Relaxed surfaces of DyNbB4 (P6/mmm)

Miller indices refer to the conventional cell with roughly a = 3.2 Å, c = 7.2 Å. A slab's termination, or an adsorbate's site, needn't be the most stable one. Unless it was free, the lattice is the bulk crystal's, which may come from another functional.

A (0001) slab (16 B, 4 Dy and 4 Nb atoms), relaxed in PBEsol:
24
Lattice="3.1319 0 0 0 5.4246 0 0 0 29.726" pbc="T T F"
Dy 0 0 7.813
B 1.566 0.941 9.588
B 0 1.826 9.63
B 0 3.598 9.63
B 1.566 4.484 9.588
Nb 0 0 11.245
Nb 1.566 2.712 11.283
B 1.566 0.904 12.899
B 0 1.806 12.913
B 0 3.618 12.913
B 1.566 4.52 12.899
Dy 0 0 14.867
Dy 1.566 2.712 14.859
B 1.566 0.906 16.813
B 0 1.808 16.827
B 0 3.617 16.827
B 1.566 4.519 16.813
Nb 0 0 18.443
Nb 1.566 2.712 18.481
B 1.566 0.886 20.096
B 0 1.771 20.138
B 0 3.653 20.138
B 1.566 4.539 20.096
Dy 1.566 2.712 21.913

A (0001) slab (8 B, 2 Dy and 2 Nb atoms), relaxed in PBEsol with the first 6 atoms held:
12
Lattice="3.1319 0 0 -1.566 2.7123 0 0 0 27.7747" pbc="T T F"
B 1.566 0.904 10.96
B 0 1.808 10.96
Dy 0 0 12.912
B 1.566 0.904 14.863
B 0 1.808 14.863
Nb 0 0 16.508
B 1.566 0.904 7.734
B 0 1.808 7.734
Nb 0 0 9.319
B 1.566 0.904 18.153
B 0 1.808 18.153
Dy 0 0 19.993

A (10-12) slab (20 B, 5 Dy and 5 Nb atoms), relaxed in PBEsol:
30
Lattice="3.1319 0 0 0 9.0092 0 0 0 24.9083" pbc="T T F"
B 1.566 3.619 7.841
Dy 0 5.83 7.968
B 0 8.552 8.01
Nb 1.566 1.265 8.263
B 0 3.114 8.304
B 1.566 7.919 8.513
B 0 2.014 9.876
B 1.566 6.766 9.954
Dy 1.566 4.141 10.297
Nb 0 8.607 10.334
B 1.566 1.461 10.571
B 0 6.224 10.675
B 1.566 0.369 12.039
B 0 5.132 12.156
Dy 0 2.477 12.454
Nb 1.566 6.981 12.454
B 0 8.83 12.752
B 1.566 4.584 12.869
B 0 7.738 14.233
B 1.566 3.492 14.338
Dy 1.566 0.812 14.611
Nb 0 5.356 14.574
B 0 2.939 15.033
B 1.566 7.196 14.954
B 1.566 6.044 16.395
B 0 1.839 16.605
Nb 1.566 3.688 16.645
B 0 5.411 16.898
Dy 0 8.133 16.94
B 1.566 1.335 17.067

A (10-13) slab (48 B, 12 Dy and 12 Nb atoms), relaxed in PBEsol:
72
Lattice="6.2638 0 0 1.566 10.8605 0 0 0 26.1184" pbc="T T F"
Dy 6.263 0.376 7.648
B 3.133 2.768 8.177
B 6.265 2.769 8.166
B 1.584 2.055 8.592
B 4.679 2.054 8.594
Nb 1.58 4.383 8.716
Nb 4.686 4.385 8.717
B 1.565 6.772 8.762
B 4.699 6.752 8.757
B 3.131 6.176 9.129
B 6.265 6.174 9.114
Dy 3.136 8.87 9.362
Dy 6.256 8.875 9.353
B 4.676 0.65 9.693
B 1.589 0.651 9.689
B 1.566 10.821 10.246
B 4.698 10.831 10.295
Nb 6.264 2.367 10.44
B 6.265 4.819 10.446
Nb 3.132 2.369 10.467
B 3.131 4.82 10.457
B 1.565 4.145 11.028
B 4.7 4.146 11.027
Dy 1.566 6.822 11.268
Dy 4.698 6.821 11.27
B 1.567 9.453 11.452
B 4.698 9.459 11.464
B 3.133 8.784 12.06
B 6.263 8.785 12.067
Nb 1.569 0.337 12.175
Nb 4.694 0.341 12.172
B 1.565 2.781 12.251
B 4.699 2.784 12.252
B 3.132 2.105 12.842
B 6.264 2.097 12.833
Dy 3.131 4.763 13.063
Dy 6.265 4.765 13.055
B 3.132 7.431 13.285
B 6.263 7.423 13.277
B 1.567 6.747 13.868
B 4.696 6.744 13.867
Nb 1.563 9.191 13.944
Nb 4.701 9.187 13.947
B 3.133 0.743 14.052
B 6.263 0.744 14.058
B 1.565 0.075 14.666
B 4.698 0.069 14.655
Dy 1.566 2.706 14.85
Dy 4.698 2.707 14.848
B 1.567 5.383 15.09
B 4.696 5.382 15.092
B 3.13 4.709 15.672
B 6.265 4.708 15.661
Nb 3.131 7.161 15.678
Nb 6.264 7.159 15.651
B 6.264 9.557 15.823
B 3.132 9.568 15.873
B 1.543 8.877 16.429
B 4.72 8.878 16.425
Dy 3.14 0.653 16.765
Dy 6.259 0.658 16.757
B 3.131 3.354 17.004
B 6.265 3.352 16.989
B 1.567 2.756 17.357
B 4.697 2.776 17.362
Nb 1.552 5.145 17.403
Nb 4.71 5.143 17.402
B 1.548 7.473 17.527
B 4.717 7.474 17.525
B 6.263 6.76 17.941
B 3.131 6.759 17.953
Dy 3.133 9.152 18.471

A (11-24) slab (36 B, 9 Dy and 9 Nb atoms), relaxed in PBEsol:
54
Lattice="5.4246 0 0 0 9.5381 0 0 0 24.9887" pbc="T T F"
Dy 0 5.622 7.664
B 0.805 2.866 7.824
B 4.62 2.866 7.824
Nb 0 0.667 7.953
B 0.86 8.06 8.05
B 4.565 8.06 8.05
B 1.827 1.847 8.763
B 3.598 1.847 8.763
Dy 2.712 4.439 8.853
B 1.797 6.931 8.993
B 3.627 6.931 8.993
Nb 2.712 9.155 9.012
B 0.895 0.876 10.077
B 4.53 0.876 10.077
Dy 0 3.419 10.148
B 0.905 5.885 10.183
B 4.52 5.885 10.183
Nb 0 8.138 10.223
B 1.815 9.38 11.239
B 3.609 9.38 11.239
Dy 2.712 2.347 11.286
Nb 2.712 7.1 11.31
B 1.81 4.846 11.363
B 3.615 4.846 11.363
B 0.911 8.337 12.427
B 4.514 8.337 12.427
Dy 0 1.311 12.494
Nb 0 6.08 12.494
B 0.911 3.823 12.561
B 4.514 3.823 12.561
B 1.81 7.314 13.626
B 3.615 7.314 13.626
Dy 2.712 0.275 13.703
B 1.815 2.78 13.75
B 3.609 2.78 13.75
Nb 2.712 5.06 13.678
Nb 0 4.022 14.766
B 0.905 6.275 14.805
B 4.52 6.275 14.805
Dy 0 8.741 14.841
B 0.895 1.746 14.912
B 4.53 1.746 14.912
Nb 2.712 3.005 15.977
B 1.797 5.229 15.996
B 3.627 5.229 15.996
Dy 2.712 7.721 16.136
B 1.827 0.775 16.225
B 3.598 0.775 16.225
B 0.86 4.1 16.939
B 4.565 4.1 16.939
Nb 0 1.955 17.035
B 0.805 9.294 17.164
B 4.62 9.294 17.164
Dy 0 6.538 17.325
